Relaxed crystal structures

Zr3NbC4 (C2/m), relaxed in r2SCAN:
{"group": "C2/m", "cell": {"a": 10.91, "b": 3.285, "c": 5.691, "beta": 100.08}, "sites": [["Nb", "2a", 0, 0, 0], ["Zr", "2d", 0, 0.5, 0.5], ["Zr", "4i", 0.2489, 0, 0.7511], ["C", "4i", 0.1229, 0, 0.3668], ["C", "4i", 0.6208, 0, 0.88]]}

Zr3NbC4 (C2/m), relaxed in PBEsol:
{"group": "C2/m", "cell": {"a": 10.819, "b": 3.258, "c": 5.643, "beta": 100.08}, "sites": [["Nb", "2a", 0, 0, 0], ["Zr", "2d", 0, 0.5, 0.5], ["Zr", "4i", 0.2486, 0, 0.751], ["C", "4i", 0.1229, 0, 0.367], ["C", "4i", 0.6208, 0, 0.88]]}
